Relaxed crystal structures

Mg5Zr3 (P4/mmm), relaxed in r2SCAN:
{"group": "P4/mmm", "cell": {"a": 3.209, "c": 17.62}, "sites": [["Mg", "1a", 0, 0, 0], ["Mg", "2g", 0, 0, 0.2427], ["Mg", "2h", 0.5, 0.5, 0.1206], ["Zr", "1b", 0, 0, 0.5], ["Zr", "2h", 0.5, 0.5, 0.3732]]}
